Relaxed structures: P63/mmc Mg(0001) on Fm-3m YP(100)

15 cells of Mg(0001) on 8 of YP(100), with [25-70] along [001]; the film is strained by +2.1% and −1.8% in the plane and +0.0% along its normal. The learned potential PET-MAD placed the film on the substrate, for up to three pairs of terminations. DFT then relaxed up to 6 Å on each side of the interface, with the rest of the substrate held and the rest of the film rigid, and the same atoms of each slab alone.

The interface (Mg75P40Y40), relaxed in r2SCAN+rVV10:
155
Lattice="8.018 8.018 0 -8.018 8.018 0 0 0 38.4" pbc="T T F"
P -2.004 2.008 6.951
P 2.005 2.008 6.951
P -6.013 6.017 6.951
P -2.004 6.017 6.951
P 2.005 6.017 6.951
P 6.014 6.017 6.951
P -2.004 10.026 6.951
P 2.005 10.026 6.951
Y -0.001 0.004 7.07
Y -4.01 4.013 7.07
Y 0 4.013 7.07
Y 4.008 4.013 7.07
Y -4.01 8.022 7.07
Y -0.001 8.022 7.07
Y 4.008 8.022 7.07
Y -0.001 12.031 7.07
Y -2.005 2.006 9.797
Y 2.004 2.006 9.797
P -0.003 4.011 9.824
P 4.006 4.011 9.824
Y -6.014 6.015 9.797
Y -2.005 6.015 9.797
Y 2.004 6.015 9.797
Y 6.013 6.015 9.797
P -4.012 8.02 9.824
P -0.003 8.02 9.824
P 4.006 8.02 9.824
P 8.015 8.02 9.824
Y -2.005 10.024 9.797
Y 2.004 10.024 9.797
P -0.003 12.029 9.824
P 4.006 12.029 9.824
Y 0 0 12.642
P -2.005 2.004 12.642
P 2.005 2.004 12.642
Y -4.009 4.009 12.642
Y 0 4.009 12.642
Y 4.009 4.009 12.642
P -6.013 6.013 12.642
P -2.005 6.014 12.642
P 2.005 6.014 12.642
P 6.014 6.013 12.642
Y -4.009 8.018 12.642
Y 0 8.018 12.642
Y 4.009 8.018 12.642
P -2.005 10.023 12.642
P 2.005 10.023 12.642
Y 0 12.027 12.642
Y -6.012 6.013 15.435
Y 2.006 10.016 15.45
Y 2.007 2.007 15.453
P -3.999 4.006 15.478
P 0 4.006 15.464
Y -2.005 6.012 15.455
Y 2.007 6.011 15.455
P -3.999 8.018 15.478
P -0.001 8.017 15.465
P 4.013 8.017 15.46
P 8.01 8.019 15.478
Y -2.004 10.023 15.455
Y 6.014 10.019 15.456
P -4.006 12.025 15.458
P -0.009 12.024 15.478
Y -2.002 14.03 15.454
Y -0.016 4.018 18.165
P -6.012 6.012 18.241
Y -7.999 8.03 18.206
Y -4.018 8.034 18.206
Y -0.01 8.001 18.169
Y 4.022 7.996 18.16
Y -3.99 12.04 18.155
Y 0.021 12.013 18.207
Y 3.998 12.01 18.208
P 2.01 10.009 18.335
P 2.01 2.016 18.361
P -1.992 6.012 18.452
P 2.012 6.007 18.491
P 6.007 6.012 18.453
P -2.001 10.018 18.518
P 6.014 10.019 18.518
Mg 2.003 13.981 20.8
Mg 2.013 4.361 20.908
Mg -0.707 5.97 20.905
Mg 4.749 5.973 20.883
Mg 2.014 7.568 20.924
Mg -6.003 9.168 20.897
Mg 2.014 10.772 20.88
Mg 4.734 9.283 21.05
Mg -3.287 10.666 21.019
Mg -0.676 2.699 21.062
Mg -0.68 9.232 21.095
Mg -3.362 4.404 21.389
Mg -3.357 7.513 21.369
Mg 7.345 7.534 21.37
Mg -0.676 12.403 21.388
Mg 1.248 2.743 23.625
Mg 3.906 4.368 23.603
Mg 1.254 5.962 23.606
Mg 3.903 7.555 23.615
Mg 1.247 9.184 23.634
Mg -1.414 4.376 23.691
Mg -1.417 7.543 23.692
Mg -6.742 7.554 23.69
Mg -4.144 9.203 23.741
Mg 6.561 9.217 23.723
Mg -1.461 10.726 23.73
Mg 1.279 12.385 23.694
Mg -4.144 5.965 23.818
Mg 3.872 10.738 23.75
Mg -1.466 13.983 23.779
Mg -0.61 2.755 26.291
Mg -3.283 4.359 26.291
Mg 2.062 4.359 26.291
Mg -5.956 5.962 26.291
Mg -0.61 5.963 26.291
Mg 4.735 5.963 26.291
Mg -3.283 7.566 26.291
Mg 2.062 7.566 26.291
Mg 7.408 7.566 26.291
Mg -5.955 9.17 26.291
Mg -0.61 9.17 26.291
Mg 4.735 9.17 26.291
Mg -3.283 10.773 26.291
Mg 2.062 10.773 26.291
Mg -0.61 12.377 26.291
Mg 1.227 2.755 28.884
Mg -1.446 4.358 28.884
Mg 3.9 4.358 28.884
Mg -4.118 5.962 28.884
Mg 1.227 5.962 28.884
Mg -6.791 7.566 28.884
Mg -1.446 7.566 28.884
Mg 3.9 7.566 28.884
Mg -4.118 9.169 28.884
Mg 1.227 9.169 28.884
Mg 6.572 9.169 28.884
Mg -1.446 10.773 28.884
Mg 3.9 10.773 28.884
Mg 1.227 12.377 28.884
Mg -1.446 13.98 28.884
Mg -0.61 2.754 31.499
Mg -3.282 4.357 31.499
Mg 2.063 4.357 31.499
Mg -5.955 5.961 31.499
Mg -0.61 5.961 31.499
Mg 4.736 5.961 31.499
Mg -3.282 7.565 31.499
Mg 2.063 7.565 31.499
Mg 7.408 7.565 31.499
Mg -5.955 9.168 31.499
Mg -0.61 9.168 31.499
Mg 4.736 9.168 31.499
Mg -3.282 10.772 31.499
Mg 2.063 10.772 31.499
Mg -0.61 12.376 31.499

The strained slab of P63/mmc Mg(0001) alone (Mg75), relaxed in r2SCAN+rVV10:
75
Lattice="8.018 8.018 0 -8.018 8.018 0 0 0 24" pbc="T T F"
Mg -0.611 2.748 6.799
Mg 2.062 4.349 6.798
Mg -3.285 4.35 6.799
Mg -0.61 5.953 6.799
Mg 4.736 5.953 6.796
Mg -3.283 7.557 6.799
Mg 2.063 7.557 6.801
Mg 7.406 7.558 6.798
Mg -5.956 9.16 6.798
Mg -0.61 9.16 6.803
Mg 4.735 9.162 6.797
Mg -3.282 10.764 6.798
Mg 2.061 10.764 6.794
Mg -0.61 12.369 6.798
Mg 2.06 13.972 6.79
Mg 1.243 2.749 9.412
Mg -1.434 4.354 9.416
Mg 3.914 4.356 9.413
Mg -4.107 5.957 9.413
Mg 1.24 5.957 9.414
Mg -6.772 7.558 9.411
Mg -1.433 7.561 9.414
Mg 3.916 7.56 9.411
Mg -4.104 9.168 9.412
Mg 1.241 9.164 9.411
Mg 6.589 9.163 9.413
Mg -1.43 10.769 9.413
Mg 3.916 10.765 9.412
Mg 1.242 12.371 9.409
Mg -1.43 13.975 9.413
Mg -0.615 2.747 12.002
Mg -3.288 4.35 12.002
Mg 2.058 4.35 12.002
Mg -0.615 5.954 12.002
Mg 4.731 5.954 12.002
Mg -3.288 7.557 12.002
Mg 2.058 7.557 12.002
Mg 7.403 7.557 12.002
Mg -5.96 9.161 12.002
Mg -0.615 9.161 12.002
Mg 4.731 9.161 12.002
Mg -3.288 10.765 12.002
Mg 2.058 10.765 12.002
Mg -0.615 12.368 12.002
Mg 2.058 13.972 12.002
Mg 1.222 2.746 14.595
Mg -1.45 4.35 14.595
Mg 3.895 4.35 14.595
Mg -4.123 5.953 14.595
Mg 1.222 5.953 14.595
Mg -6.796 7.557 14.595
Mg -1.45 7.557 14.595
Mg 3.895 7.557 14.595
Mg -4.123 9.161 14.595
Mg 1.222 9.161 14.595
Mg 6.568 9.161 14.595
Mg -1.45 10.764 14.595
Mg 3.895 10.764 14.595
Mg 1.222 12.368 14.595
Mg -1.45 13.971 14.595
Mg -0.614 2.745 17.21
Mg -3.287 4.349 17.21
Mg 2.058 4.349 17.21
Mg -0.614 5.952 17.21
Mg 4.731 5.952 17.21
Mg -3.287 7.556 17.21
Mg 2.058 7.556 17.21
Mg 7.404 7.556 17.21
Mg -5.96 9.16 17.21
Mg -0.614 9.16 17.21
Mg 4.731 9.16 17.21
Mg -3.287 10.763 17.21
Mg 2.058 10.763 17.21
Mg -0.614 12.367 17.21
Mg 2.058 13.97 17.21
